Relaxed structures from a DFT study of these cases:
- trimethylaluminium adsorbed on a full inhibitor layer of acetic acid (bound by AcOH + OH* → C2H3O2* + H2O; 3.4 per nm²) on amorphous SiO2 with 4.1 OH per nm²
- the reaction O-H* + AlMe3 → O-AlMe2* + CH4 (AlMe3 = trimethylaluminium) at a full inhibitor layer of acetic acid (bound by AcOH + OH* → C2H3O2* + H2O; 3.4 per nm²) on amorphous SiO2 with 4.1 OH per nm²
- the reaction [C2H3O2]* + AlMe3 → Me* + [C2H3O2]AlMe2 (AlMe3 = trimethylaluminium) at a full inhibitor layer of acetic acid (bound by AcOH + OH* → C2H3O2* + H2O; 3.4 per nm²) on amorphous SiO2 with 4.1 OH per nm²
- trimethylaluminium adsorbed on a full inhibitor layer of acetic acid (bound by AcOH + OH* → C2H3O2* + H2O; 3.4 per nm²), less one molecule per cell, on amorphous SiO2 with 4.1 OH per nm²
- the reaction O-H* + AlMe3 → O-AlMe2* + CH4 (AlMe3 = trimethylaluminium) at a full inhibitor layer of acetic acid (bound by AcOH + OH* → C2H3O2* + H2O; 3.4 per nm²), less one molecule per cell, on amorphous SiO2 with 4.1 OH per nm²
- the reaction [C2H3O2]* + AlMe3 → Me* + [C2H3O2]AlMe2 (AlMe3 = trimethylaluminium) at a full inhibitor layer of acetic acid (bound by AcOH + OH* → C2H3O2* + H2O; 3.4 per nm²), less one molecule per cell, on amorphous SiO2 with 4.1 OH per nm²

They can include metastable forms and reference structures, such as a clean host or a free molecule. Learned potentials proposed many of the starting structures, and made any amorphous part.

A slab (AlC13H31O65Si29), relaxed in r2SCAN+rVV10 with the first 34 atoms held:
139
Lattice="12.0481 0 0 -0.1842 12.0409 0 0 0 27.5" pbc="T T F"
H 6.495 8.504 6
H 1.397 2.37 6.221
H 5.891 4.253 6.189
H 11.44 11.547 6.235
O 0.269 11.591 6.618
O 0.771 2.226 6.933
O 8.161 3.645 7.092
H 10.633 4.226 7.212
Si 6.606 3.958 7.436
Si 6.571 8.685 7.449
Si 0.771 0.764 7.654
O 7.192 10.182 7.743
H 2.94 4.14 7.884
Si 9.444 3.98 8.027
O 5.941 2.668 8.148
O 7.549 7.546 8.092
O 5.076 8.57 8.086
O 2.237 0.405 8.21
O 6.488 5.182 8.481
O 9.145 0.083 8.704
O 11.695 0.874 8.784
O 9.067 5.368 8.81
O 3.884 10.753 8.875
O 9.703 2.679 8.951
Si 7.654 6.183 8.968
Si 7.948 10.878 9
Si 3.326 0.06 9.347
Si 10.2 1.178 9.301
Si 4.285 9.267 9.312
O 8.806 9.659 9.647
O 2.968 8.441 9.835
O 6.863 11.426 10.101
O 5.329 9.28 10.562
O 2.308 11.819 10.685
Si 2.994 4.292 9.331
O 2.965 5.884 9.497
O 4.472 1.165 9.66
Si 5.35 2.523 9.656
O 4.371 3.753 9.986
O 1.79 3.547 10.121
O 7.294 6.463 10.514
Si 2.83 7.031 10.597
O 6.536 2.65 10.769
O 10.332 1.099 10.907
Si 9.203 9.474 11.215
O 1.403 6.825 11.338
O 10.692 9.98 11.488
O 11.741 3.278 11.567
O 4.13 7.04 11.588
Si 1.314 3.305 11.656
O 8.997 7.962 11.737
Si 7.107 11.481 11.712
O 9.048 3.174 11.765
Si 10.464 2.366 11.923
Si 7.652 7.087 11.95
Si 4.963 8.41 11.924
Si 7.601 2.462 11.967
Si 2 0.289 12.135
O 7.901 0.88 12.072
O 8.198 10.376 12.091
O 1.97 1.921 12.215
O 0.307 11.815 12.285
O 6.399 7.958 12.529
O 1.754 4.582 12.576
Si 1.207 6.102 12.795
Si 11.44 10.604 12.778
O 5.883 11.251 12.75
O 3.997 9.244 12.906
O 7.944 5.916 13.018
O 2.762 11.596 13.223
O 0.274 9.37 13.331
O 10.741 1.822 13.416
O 11.734 6.086 13.39
O 7.067 2.858 13.455
O 1.952 7.192 13.761
O 10.363 11.237 13.846
H 5.695 4.772 14.035
Si 3.348 10.289 13.973
Si 10.253 0.687 14.437
H 4.992 6.353 14.352
Si 1.158 8.489 14.368
Si 5.893 11.368 14.389
Si 8.566 5.714 14.486
O 9.207 4.252 14.602
O 6.14 0.869 14.808
O 8.717 1.051 14.789
Si 7.351 1.921 14.761
C 5.231 5.387 14.807
O 9.677 6.851 14.822
Si 11.264 6.549 14.887
O 2.28 9.505 14.911
O 7.162 10.468 14.943
O 4.531 10.753 14.96
O 0.983 0.294 15.177
H 4.311 4.931 15.166
O 1.387 4.675 15.358
O 0.05 7.856 15.383
H 9.404 3.922 15.513
O 7.421 5.969 15.656
H 9.458 9.596 15.713
O 10.975 0.769 15.927
C 6.173 5.627 15.93
O 11.429 5.388 16.05
C 0.227 0.419 16.107
O 7.221 2.816 16.127
C 0.492 4.614 16.164
C 7.626 10.555 16.224
H 2.896 6.641 16.334
H 3.28 3.232 16.475
H 8.268 8.551 16.454
C 8.698 9.554 16.494
O 9.217 3.235 17.044
O 7.197 11.361 17.008
O 5.865 5.585 17.117
H 4.816 2.755 17.166
C 8.065 2.886 17.189
H 1.283 3.059 17.366
H 11.532 3.201 17.38
C 3.887 3.29 17.384
C 0.434 3.734 17.362
C 3.028 6.613 17.42
C 0.572 0.172 17.538
H 9.129 9.729 17.475
H 1.642 0.291 17.683
H 3.436 7.584 17.724
H 0.119 11.178 17.769
H 2.021 6.564 17.851
Al 4.199 5.142 18.044
H 0.002 0.818 18.202
H 3.377 2.693 18.151
H 0.463 4.363 18.256
H 7.098 1.488 18.417
C 7.428 2.528 18.476
H 6.535 3.138 18.622
H 8.127 2.667 19.295
C 4.772 5.273 19.926
H 5.568 4.576 20.206
H 5.134 6.277 20.168
H 3.939 5.072 20.609

A slab (AlC13H31O65Si29), relaxed in r2SCAN+rVV10 with the first 34 atoms held:
139
Lattice="12.0481 0 0 -0.1842 12.0409 0 0 0 27.5" pbc="T T F"
H 6.495 8.504 6
H 1.397 2.37 6.221
H 5.891 4.253 6.189
H 11.44 11.547 6.235
O 0.269 11.591 6.618
O 0.771 2.226 6.933
O 8.161 3.645 7.092
H 10.633 4.226 7.212
Si 6.606 3.958 7.436
Si 6.571 8.685 7.449
Si 0.771 0.764 7.654
O 7.192 10.182 7.743
H 2.94 4.14 7.884
Si 9.444 3.98 8.027
O 5.941 2.668 8.148
O 7.549 7.546 8.092
O 5.076 8.57 8.086
O 2.237 0.405 8.21
O 6.488 5.182 8.481
O 9.145 0.083 8.704
O 11.695 0.874 8.784
O 9.067 5.368 8.81
O 3.884 10.753 8.875
O 9.703 2.679 8.951
Si 7.654 6.183 8.968
Si 7.948 10.878 9
Si 3.326 0.06 9.347
Si 10.2 1.178 9.301
Si 4.285 9.267 9.312
O 8.806 9.659 9.647
O 2.968 8.441 9.835
O 6.863 11.426 10.101
O 5.329 9.28 10.562
O 2.308 11.819 10.685
Si 3.002 4.295 9.33
O 2.99 5.89 9.474
O 4.473 1.164 9.659
Si 5.355 2.52 9.66
O 4.376 3.751 9.987
O 1.797 3.571 10.138
O 7.31 6.46 10.516
Si 2.838 7.024 10.584
O 6.534 2.636 10.782
O 10.337 1.105 10.908
Si 9.197 9.481 11.216
O 1.406 6.786 11.31
O 10.679 10.008 11.49
O 11.743 3.277 11.574
O 4.132 7.032 11.582
Si 1.317 3.307 11.668
O 9.013 7.968 11.734
Si 7.107 11.492 11.707
O 9.043 3.177 11.764
Si 10.459 2.371 11.925
Si 4.974 8.395 11.921
Si 7.601 2.461 11.983
Si 7.675 7.081 11.952
Si 2 0.285 12.136
O 7.92 0.88 12.081
O 8.177 10.369 12.091
O 1.973 1.918 12.216
O 0.307 11.818 12.301
O 6.412 7.946 12.513
O 1.749 4.57 12.615
O 5.858 11.301 12.726
Si 1.21 6.101 12.783
Si 11.422 10.618 12.788
O 4.007 9.238 12.898
O 8 5.922 13.013
O 2.76 11.584 13.221
O 10.73 1.827 13.42
O 11.745 6.068 13.399
O 0.233 9.374 13.355
O 7.07 2.845 13.476
O 1.948 7.22 13.716
O 10.35 11.252 13.857
Si 3.349 10.272 13.964
H 4.868 5.528 14.407
Si 1.141 8.487 14.359
Si 5.871 11.386 14.359
Si 10.251 0.7 14.454
Si 8.565 5.663 14.499
O 9.257 4.212 14.556
O 8.721 1.059 14.839
Si 7.359 1.938 14.799
O 7.208 10.491 14.824
O 6.165 0.857 14.86
Si 11.28 6.506 14.905
O 9.69 6.786 14.891
O 2.275 9.494 14.904
O 4.532 10.751 14.945
O 1.015 0.299 15.218
C 4.933 5.969 15.406
O 0.07 7.819 15.395
H 9.481 3.873 15.452
O 1.6 4.941 15.537
O 7.293 5.708 15.533
C 6.266 6.621 15.545
H 4.131 6.689 15.535
H 9.203 9.181 15.532
O 6.475 7.799 15.646
O 10.993 0.774 15.931
O 11.495 5.31 16.03
C 0.234 0.399 16.132
H 4.83 5.143 16.111
C 7.525 10.37 16.096
O 7.162 2.802 16.179
C 0.635 4.684 16.215
C 8.793 9.674 16.406
H 9.49 10.425 16.791
O 6.789 10.877 16.946
O 9.188 3.296 17.014
H 11.723 3.086 17.237
C 7.991 3.171 17.174
H 8.609 8.96 17.207
H 1.477 3.078 17.318
C 0.579 3.689 17.323
C 0.531 0.099 17.563
H 1.599 0.181 17.748
H 0.046 11.104 17.75
H 9.074 0.728 18.071
H 11.995 0.727 18.233
H 5.263 0.892 18.241
H 6.461 4.119 18.284
H 0.505 4.225 18.272
C 7.277 3.415 18.453
H 6.83 2.478 18.793
Al 6.915 11.196 18.854
C 8.825 0.142 18.964
C 5.435 0.202 19.076
H 6.198 8.72 19.129
H 9.481 11.499 19.128
H 4.384 11.573 19.101
H 7.966 3.797 19.199
H 7.896 8.876 19.576
C 6.923 9.376 19.624
H 8.841 0.844 19.806
H 5.396 0.792 19.998
H 6.643 9.397 20.683

A slab (AlC13H31O65Si29), relaxed in r2SCAN+rVV10 with the first 34 atoms held:
139
Lattice="12.0481 0 0 -0.1842 12.0409 0 0 0 27.5" pbc="T T F"
H 6.495 8.504 6
H 1.397 2.37 6.221
H 5.891 4.253 6.189
H 11.44 11.547 6.235
O 0.269 11.591 6.618
O 0.771 2.226 6.933
O 8.161 3.645 7.092
H 10.633 4.226 7.212
Si 6.606 3.958 7.436
Si 6.571 8.685 7.449
Si 0.771 0.764 7.654
O 7.192 10.182 7.743
H 2.94 4.14 7.884
Si 9.444 3.98 8.027
O 5.941 2.668 8.148
O 7.549 7.546 8.092
O 5.076 8.57 8.086
O 2.237 0.405 8.21
O 6.488 5.182 8.481
O 9.145 0.083 8.704
O 11.695 0.874 8.784
O 9.067 5.368 8.81
O 3.884 10.753 8.875
O 9.703 2.679 8.951
Si 7.654 6.183 8.968
Si 7.948 10.878 9
Si 3.326 0.06 9.347
Si 10.2 1.178 9.301
Si 4.285 9.267 9.312
O 8.806 9.659 9.647
O 2.968 8.441 9.835
O 6.863 11.426 10.101
O 5.329 9.28 10.562
O 2.308 11.819 10.685
Si 3.002 4.296 9.329
O 2.988 5.891 9.469
O 4.472 1.165 9.66
Si 5.354 2.52 9.66
O 4.376 3.751 9.987
O 1.797 3.572 10.14
O 7.32 6.449 10.523
Si 2.838 7.023 10.582
O 6.533 2.635 10.784
O 10.339 1.106 10.908
Si 9.194 9.474 11.218
O 1.406 6.782 11.311
O 10.68 9.999 11.493
O 11.744 3.28 11.574
O 4.131 7.029 11.577
Si 1.318 3.306 11.669
O 9.011 7.964 11.745
Si 7.108 11.493 11.705
O 9.044 3.18 11.766
Si 10.461 2.373 11.924
Si 4.971 8.392 11.917
Si 7.602 2.461 11.982
Si 7.669 7.078 11.964
Si 2.004 0.284 12.138
O 7.924 0.88 12.079
O 8.177 10.369 12.09
O 1.971 1.916 12.218
O 0.313 11.808 12.305
O 6.409 7.954 12.503
O 1.749 4.566 12.622
O 5.853 11.31 12.719
Si 1.218 6.099 12.785
Si 11.424 10.609 12.788
O 4 9.24 12.889
O 7.979 5.929 13.047
O 2.766 11.59 13.227
O 10.734 1.828 13.419
O 11.755 6.063 13.41
O 0.232 9.367 13.364
O 7.073 2.842 13.477
O 1.956 7.22 13.716
O 10.354 11.251 13.856
Si 3.354 10.271 13.96
Si 10.255 0.699 14.45
Si 1.152 8.483 14.363
Si 5.875 11.39 14.351
Si 8.577 5.673 14.516
O 9.262 4.215 14.553
O 8.724 1.054 14.836
Si 7.362 1.932 14.795
O 7.234 10.526 14.801
O 6.161 0.857 14.867
Si 11.296 6.503 14.916
O 9.707 6.788 14.908
O 2.283 9.495 14.906
O 4.546 10.735 14.941
O 1.019 0.301 15.231
H 9.503 3.874 15.441
O 0.088 7.814 15.408
O 6.787 7.819 15.41
H 9.225 9.186 15.469
O 1.617 4.955 15.576
O 7.361 5.672 15.648
O 10.993 0.775 15.931
C 6.551 6.734 15.881
O 11.504 5.309 16.047
C 0.234 0.404 16.139
C 7.555 10.364 16.063
O 7.183 2.781 16.188
C 0.648 4.691 16.243
H 4.83 5.566 16.317
C 8.862 9.725 16.336
H 9.561 10.524 16.606
C 5.39 6.396 16.753
H 4.75 7.265 16.87
O 6.794 10.793 16.935
O 9.221 3.23 17.021
C 8.028 3.088 17.19
H 8.768 9.07 17.201
H 11.735 3.095 17.265
H 1.488 3.094 17.362
C 0.588 3.702 17.356
C 0.522 0.116 17.575
H 5.756 6.073 17.729
H 1.593 0.134 17.753
H -0.04 11.155 17.797
H -0.011 0.803 18.23
H 9.09 0.519 18.275
H 0.504 4.245 18.301
H 5.317 0.757 18.385
H 6.396 3.753 18.378
C 7.338 3.22 18.5
H 7.092 2.215 18.855
Al 6.902 10.955 18.858
H 5.903 8.58 19.039
H 9.489 11.149 19.145
C 8.659 11.862 19.085
C 5.472 0.012 19.175
H 7.985 3.71 19.22
H 7.657 8.452 19.174
H 4.388 11.427 19.185
C 6.794 9.068 19.45
H 8.878 0.403 20.013
H 5.486 0.551 20.128
H 6.707 8.998 20.54

A slab (C10H22O65Si29), relaxed in r2SCAN+rVV10 with the first 34 atoms held:
126
Lattice="12.0481 0 0 -0.1842 12.0409 0 0 0 27.5" pbc="T T F"
H 6.495 8.504 6
H 1.397 2.37 6.221
H 5.891 4.253 6.189
H 11.44 11.547 6.235
O 0.269 11.591 6.618
O 0.771 2.226 6.933
O 8.161 3.645 7.092
H 10.633 4.226 7.212
Si 6.606 3.958 7.436
Si 6.571 8.685 7.449
Si 0.771 0.764 7.654
O 7.192 10.182 7.743
H 2.94 4.14 7.884
Si 9.444 3.98 8.027
O 5.941 2.668 8.148
O 7.549 7.546 8.092
O 5.076 8.57 8.086
O 2.237 0.405 8.21
O 6.488 5.182 8.481
O 9.145 0.083 8.704
O 11.695 0.874 8.784
O 9.067 5.368 8.81
O 3.884 10.753 8.875
O 9.703 2.679 8.951
Si 7.654 6.183 8.968
Si 7.948 10.878 9
Si 3.326 0.06 9.347
Si 10.2 1.178 9.301
Si 4.285 9.267 9.312
O 8.806 9.659 9.647
O 2.968 8.441 9.835
O 6.863 11.426 10.101
O 5.329 9.28 10.562
O 2.308 11.819 10.685
Si 3.003 4.295 9.33
O 2.995 5.89 9.477
O 4.472 1.165 9.658
Si 5.353 2.52 9.657
O 4.376 3.75 9.988
O 1.796 3.567 10.133
O 7.306 6.461 10.515
Si 2.842 7.026 10.586
O 6.543 2.646 10.762
O 10.337 1.103 10.908
Si 9.2 9.481 11.215
O 1.406 6.79 11.306
O 10.687 9.999 11.485
O 11.746 3.278 11.573
O 4.133 7.039 11.585
Si 1.32 3.306 11.664
O 9.011 7.968 11.732
Si 7.104 11.487 11.713
O 9.05 3.178 11.762
Si 10.465 2.37 11.924
Si 4.974 8.404 11.928
Si 7.602 2.467 11.966
Si 7.673 7.083 11.95
Si 1.999 0.284 12.137
O 7.905 0.885 12.075
O 8.19 10.377 12.09
O 1.973 1.917 12.214
O 0.305 11.818 12.3
O 6.412 7.947 12.521
O 1.756 4.573 12.605
O 5.872 11.269 12.743
Si 1.212 6.102 12.776
Si 11.419 10.617 12.785
O 4.007 9.244 12.906
O 7.992 5.916 13.009
O 2.753 11.585 13.225
O 10.737 1.83 13.422
O 7.056 2.876 13.445
O 11.746 6.066 13.387
O 0.228 9.376 13.362
H 5.424 5.35 13.747
O 1.948 7.221 13.712
O 10.336 11.256 13.843
Si 3.354 10.28 13.974
Si 10.225 0.702 14.44
Si 1.146 8.489 14.359
Si 5.886 11.382 14.384
Si 8.54 5.696 14.51
O 9.201 4.231 14.611
H 4.101 6.079 14.705
O 6.125 0.888 14.799
O 8.699 1.089 14.8
Si 7.329 1.949 14.757
C 5.074 5.596 14.752
Si 11.277 6.512 14.888
O 9.693 6.802 14.863
O 2.273 9.498 14.906
O 7.167 10.495 14.917
O 4.523 10.774 14.96
O 0.974 0.279 15.232
H 4.998 4.65 15.294
C 6.066 6.48 15.43
O 0.076 7.812 15.392
H 9.424 3.897 15.506
O 1.57 4.907 15.493
O 7.317 5.899 15.569
H 9.389 9.51 15.707
O 10.947 0.755 15.931
O 5.859 7.567 15.883
O 11.478 5.307 16.013
C 0.181 0.364 16.135
O 7.127 2.834 16.129
C 0.604 4.652 16.169
C 7.58 10.521 16.218
H 8.142 8.511 16.435
C 8.623 9.491 16.483
O 7.124 11.298 17.017
H 11.681 3.021 17.12
O 9.129 3.209 17.074
H 1.432 3.012 17.228
C 7.93 3.063 17.181
C 0.533 3.623 17.245
H 9.054 9.645 17.469
C 0.456 0.035 17.565
H 1.343 11.991 17.728
H 11.846 11.116 17.786
H 0.007 0.774 18.227
H 0.442 4.126 18.211
H 6.391 3.897 18.365
C 7.173 3.142 18.46
H 6.679 2.184 18.636
H 7.841 3.385 19.281

A slab (AlC13H31O65Si29), relaxed in r2SCAN+rVV10 with the first 34 atoms held:
139
Lattice="12.0481 0 0 -0.1842 12.0409 0 0 0 27.5" pbc="T T F"
H 6.495 8.504 6
H 1.397 2.37 6.221
H 5.891 4.253 6.189
H 11.44 11.547 6.235
O 0.269 11.591 6.618
O 0.771 2.226 6.933
O 8.161 3.645 7.092
H 10.633 4.226 7.212
Si 6.606 3.958 7.436
Si 6.571 8.685 7.449
Si 0.771 0.764 7.654
O 7.192 10.182 7.743
H 2.94 4.14 7.884
Si 9.444 3.98 8.027
O 5.941 2.668 8.148
O 7.549 7.546 8.092
O 5.076 8.57 8.086
O 2.237 0.405 8.21
O 6.488 5.182 8.481
O 9.145 0.083 8.704
O 11.695 0.874 8.784
O 9.067 5.368 8.81
O 3.884 10.753 8.875
O 9.703 2.679 8.951
Si 7.654 6.183 8.968
Si 7.948 10.878 9
Si 3.326 0.06 9.347
Si 10.2 1.178 9.301
Si 4.285 9.267 9.312
O 8.806 9.659 9.647
O 2.968 8.441 9.835
O 6.863 11.426 10.101
O 5.329 9.28 10.562
O 2.308 11.819 10.685
Si 2.999 4.298 9.326
O 2.995 5.892 9.466
O 4.473 1.165 9.661
Si 5.349 2.524 9.657
O 4.369 3.752 9.987
O 1.792 3.57 10.128
O 7.333 6.421 10.537
Si 2.837 7.024 10.578
O 6.529 2.664 10.776
O 10.318 1.089 10.911
Si 9.21 9.477 11.213
O 1.396 6.786 11.284
O 10.702 9.986 11.489
O 11.744 3.259 11.561
O 4.126 7.034 11.579
O 9.05 3.183 11.737
Si 1.316 3.307 11.657
O 9.001 7.97 11.731
Si 7.107 11.477 11.708
Si 10.456 2.366 11.91
Si 4.964 8.403 11.919
Si 7.6 2.488 11.969
Si 7.672 7.071 11.974
Si 1.995 0.286 12.134
O 7.847 0.895 12.109
O 8.231 10.408 12.086
O 1.975 1.921 12.213
O 0.299 11.824 12.306
O 6.403 7.957 12.501
O 1.731 4.579 12.597
O 5.873 11.168 12.707
Si 1.194 6.114 12.761
Si 11.416 10.618 12.793
O 3.987 9.228 12.905
O 7.982 5.988 13.134
O 2.742 11.582 13.223
O 10.681 1.866 13.429
O 11.722 6.109 13.356
O 0.212 9.384 13.398
O 7.143 2.934 13.475
O 1.949 7.233 13.681
O 10.337 11.28 13.843
Si 3.342 10.273 13.968
H 4.302 6.5 14.332
Si 5.872 11.335 14.34
Si 10.211 0.716 14.448
H 5.731 5.436 14.379
Si 1.155 8.486 14.368
O 6.072 0.875 14.619
Si 7.295 1.895 14.714
Si 8.298 6.242 14.722
O 8.683 1.088 14.839
O 9.729 7.019 14.825
C 5.13 6.145 14.948
Si 11.256 6.561 14.859
O 2.27 9.505 14.913
O 7.188 10.547 14.934
O 4.507 10.781 14.944
O 1.006 0.443 15.242
O 7.229 7.367 15.281
O 1.493 4.934 15.4
O 0.131 7.784 15.418
H 4.416 2.924 15.544
C 5.89 7.336 15.465
O 8.314 4.946 15.619
H 4.675 5.648 15.807
O 10.947 0.789 15.928
O 11.392 5.295 15.932
H 9.427 9.895 15.905
O 5.354 8.248 16.036
C 0.198 0.457 16.136
O 7.084 2.682 16.139
C 0.539 4.68 16.098
C 7.484 10.709 16.261
C 4.714 2.812 16.59
C 8.666 9.914 16.685
H 4.664 1.744 16.812
C 6.107 3.284 16.768
H 8.336 8.884 16.83
O 6.828 11.438 16.961
H 1.44 3.095 17.175
H 11.689 3.089 17.189
H 4.048 3.388 17.226
C 0.54 3.702 17.22
Al 8.284 4.778 17.397
H 2.802 5.89 17.368
H 9.607 2.531 17.476
O 6.411 4.221 17.513
C 0.467 0.1 17.56
H 9.051 10.305 17.623
H 1.537 0.073 17.745
H -0.134 11.146 17.742
H 3.676 7.333 17.905
H 7.449 7.138 18.098
H 9.209 7.071 18.119
H 12.006 0.787 18.235
C 9.241 3.265 18.199
H 0.515 4.253 18.163
C 3.319 6.351 18.209
C 8.303 6.496 18.335
H 4.17 5.737 18.502
H 10.083 3.582 18.82
H 8.561 2.72 18.864
H 2.636 6.448 19.051
H 8.29 6.34 19.419

A slab (AlC12H27O65Si29), relaxed in r2SCAN+rVV10 with the first 34 atoms held:
134
Lattice="12.0481 0 0 -0.1842 12.0409 0 0 0 27.5" pbc="T T F"
H 6.495 8.504 6
H 1.397 2.37 6.221
H 5.891 4.253 6.189
H 11.44 11.547 6.235
O 0.269 11.591 6.618
O 0.771 2.226 6.933
O 8.161 3.645 7.092
H 10.633 4.226 7.212
Si 6.606 3.958 7.436
Si 6.571 8.685 7.449
Si 0.771 0.764 7.654
O 7.192 10.182 7.743
H 2.94 4.14 7.884
Si 9.444 3.98 8.027
O 5.941 2.668 8.148
O 7.549 7.546 8.092
O 5.076 8.57 8.086
O 2.237 0.405 8.21
O 6.488 5.182 8.481
O 9.145 0.083 8.704
O 11.695 0.874 8.784
O 9.067 5.368 8.81
O 3.884 10.753 8.875
O 9.703 2.679 8.951
Si 7.654 6.183 8.968
Si 7.948 10.878 9
Si 3.326 0.06 9.347
Si 10.2 1.178 9.301
Si 4.285 9.267 9.312
O 8.806 9.659 9.647
O 2.968 8.441 9.835
O 6.863 11.426 10.101
O 5.329 9.28 10.562
O 2.308 11.819 10.685
Si 3.001 4.3 9.326
O 3.003 5.894 9.462
O 4.474 1.165 9.661
Si 5.35 2.523 9.657
O 4.37 3.75 9.987
O 1.793 3.58 10.133
O 7.334 6.422 10.537
Si 2.84 7.023 10.577
O 6.53 2.664 10.777
O 10.319 1.09 10.911
Si 9.211 9.477 11.213
O 1.399 6.778 11.281
O 10.703 9.988 11.483
O 11.744 3.258 11.561
O 4.128 7.034 11.58
O 9.05 3.183 11.738
Si 1.317 3.31 11.661
O 9.002 7.97 11.731
Si 7.107 11.477 11.708
Si 10.456 2.366 11.912
Si 4.965 8.404 11.919
Si 7.6 2.488 11.97
Si 7.672 7.072 11.975
Si 1.996 0.287 12.134
O 7.848 0.895 12.108
O 8.232 10.408 12.085
O 1.977 1.922 12.211
O 0.3 11.827 12.305
O 6.404 7.959 12.501
O 1.73 4.577 12.609
O 5.875 11.169 12.709
Si 1.196 6.115 12.762
Si 11.417 10.619 12.787
O 3.985 9.23 12.901
O 7.981 5.987 13.132
O 2.746 11.585 13.222
O 10.681 1.864 13.43
O 11.725 6.108 13.359
O 0.214 9.385 13.388
O 7.142 2.93 13.476
O 1.95 7.239 13.677
O 10.337 11.278 13.838
Si 3.342 10.274 13.968
H 4.382 6.477 14.266
Si 5.873 11.333 14.342
Si 10.21 0.712 14.446
Si 1.154 8.49 14.363
H 5.743 5.361 14.513
O 6.07 0.873 14.623
Si 7.294 1.891 14.715
Si 8.302 6.235 14.72
O 8.682 1.082 14.836
O 9.728 7.02 14.822
Si 11.257 6.565 14.86
O 2.267 9.51 14.91
O 7.188 10.544 14.937
O 4.51 10.773 14.945
C 5.125 6.125 14.985
O 1.004 0.441 15.234
O 7.227 7.35 15.287
O 1.518 4.981 15.449
O 0.127 7.794 15.414
C 5.891 7.314 15.503
H 4.394 2.928 15.64
O 8.333 4.932 15.606
H 4.561 5.699 15.815
O 10.946 0.78 15.925
O 11.399 5.302 15.935
H 9.43 9.9 15.909
C 0.199 0.453 16.131
O 7.094 2.68 16.14
C 0.551 4.7 16.118
O 5.364 8.222 16.087
C 7.485 10.707 16.264
C 4.741 2.783 16.667
C 8.667 9.912 16.688
C 6.132 3.276 16.798
H 8.34 8.881 16.825
H 4.72 1.708 16.854
O 6.831 11.439 16.963
H 11.7 3.063 17.131
H 1.448 3.111 17.194
C 0.533 3.696 17.217
H 9.629 2.488 17.447
H 4.094 3.324 17.351
Al 8.33 4.755 17.383
O 6.449 4.221 17.526
C 0.472 0.101 17.555
H 9.05 10.299 17.628
H 1.543 0.082 17.739
H -0.121 11.145 17.74
H 9.309 7.039 18.062
H 7.551 7.122 18.114
H 12.007 0.786 18.229
C 9.259 3.216 18.173
H 0.45 4.218 18.172
C 8.407 6.472 18.318
H 8.56 2.669 18.817
H 10.093 3.512 18.815
H 8.438 6.321 19.402

A slab (C10H22O65Si29), relaxed in r2SCAN+rVV10 with the first 34 atoms held:
126
Lattice="12.0481 0 0 -0.1842 12.0409 0 0 0 27.5" pbc="T T F"
H 6.495 8.504 6
H 1.397 2.37 6.221
H 5.891 4.253 6.189
H 11.44 11.547 6.235
O 0.269 11.591 6.618
O 0.771 2.226 6.933
O 8.161 3.645 7.092
H 10.633 4.226 7.212
Si 6.606 3.958 7.436
Si 6.571 8.685 7.449
Si 0.771 0.764 7.654
O 7.192 10.182 7.743
H 2.94 4.14 7.884
Si 9.444 3.98 8.027
O 5.941 2.668 8.148
O 7.549 7.546 8.092
O 5.076 8.57 8.086
O 2.237 0.405 8.21
O 6.488 5.182 8.481
O 9.145 0.083 8.704
O 11.695 0.874 8.784
O 9.067 5.368 8.81
O 3.884 10.753 8.875
O 9.703 2.679 8.951
Si 7.654 6.183 8.968
Si 7.948 10.878 9
Si 3.326 0.06 9.347
Si 10.2 1.178 9.301
Si 4.285 9.267 9.312
O 8.806 9.659 9.647
O 2.968 8.441 9.835
O 6.863 11.426 10.101
O 5.329 9.28 10.562
O 2.308 11.819 10.685
Si 3.005 4.296 9.329
O 3.002 5.891 9.472
O 4.473 1.163 9.659
Si 5.353 2.519 9.656
O 4.375 3.748 9.989
O 1.796 3.576 10.135
O 7.307 6.457 10.519
Si 2.844 7.024 10.582
O 6.542 2.641 10.763
O 10.339 1.106 10.908
Si 9.196 9.474 11.216
O 1.411 6.784 11.305
O 10.681 9.996 11.49
O 11.746 3.283 11.572
O 4.134 7.038 11.584
Si 1.319 3.31 11.665
O 9.004 7.963 11.739
Si 7.106 11.486 11.711
O 9.048 3.18 11.761
Si 10.464 2.375 11.921
Si 4.972 8.403 11.922
Si 7.604 2.463 11.965
Si 7.664 7.077 11.959
Si 1.998 0.287 12.134
O 7.912 0.881 12.075
O 8.185 10.371 12.092
O 1.971 1.919 12.212
O 0.306 11.815 12.298
O 6.408 7.957 12.523
O 1.759 4.57 12.612
O 5.872 11.273 12.743
Si 1.221 6.101 12.779
Si 11.419 10.616 12.785
O 4.007 9.241 12.906
O 7.966 5.922 13.036
O 2.758 11.592 13.222
O 10.732 1.837 13.419
O 7.059 2.863 13.445
O 11.753 6.07 13.386
O 0.232 9.377 13.36
O 1.956 7.224 13.71
O 10.345 11.259 13.849
H 5.609 4.873 14.045
Si 3.351 10.284 13.966
Si 10.234 0.706 14.439
H 5.072 6.514 14.356
Si 1.15 8.489 14.356
Si 5.885 11.383 14.381
Si 8.538 5.717 14.531
O 9.184 4.243 14.62
O 6.133 0.88 14.812
O 8.705 1.075 14.809
Si 7.337 1.945 14.763
C 5.192 5.529 14.812
Si 11.282 6.517 14.886
O 9.701 6.821 14.85
O 2.276 9.503 14.903
O 7.171 10.491 14.914
O 4.528 10.758 14.956
H 4.222 5.165 15.142
O 0.995 0.342 15.2
O 0.084 7.815 15.392
H 9.398 3.916 15.521
O 1.57 4.918 15.5
H 8.971 8.984 15.648
O 7.411 5.993 15.677
O 10.966 0.772 15.928
O 11.476 5.32 16.016
C 6.118 5.646 15.978
C 0.214 0.418 16.114
O 7.16 2.837 16.124
C 0.612 4.688 16.197
C 7.595 10.548 16.208
C 8.778 9.671 16.465
H 9.649 10.316 16.603
O 7.067 11.258 17.025
O 9.148 3.206 17.091
O 5.81 5.514 17.128
C 7.963 2.978 17.204
H 11.722 3.093 17.237
C 0.562 3.719 17.329
H 1.475 3.13 17.352
H 8.621 9.128 17.397
C 0.523 0.106 17.542
H 1.598 0.103 17.696
H -0.05 11.148 17.76
H 0.022 0.801 18.214
H 0.456 4.277 18.261
H 6.789 1.849 18.535
C 7.222 2.85 18.483
H 6.401 3.569 18.476
H 7.885 3.028 19.324
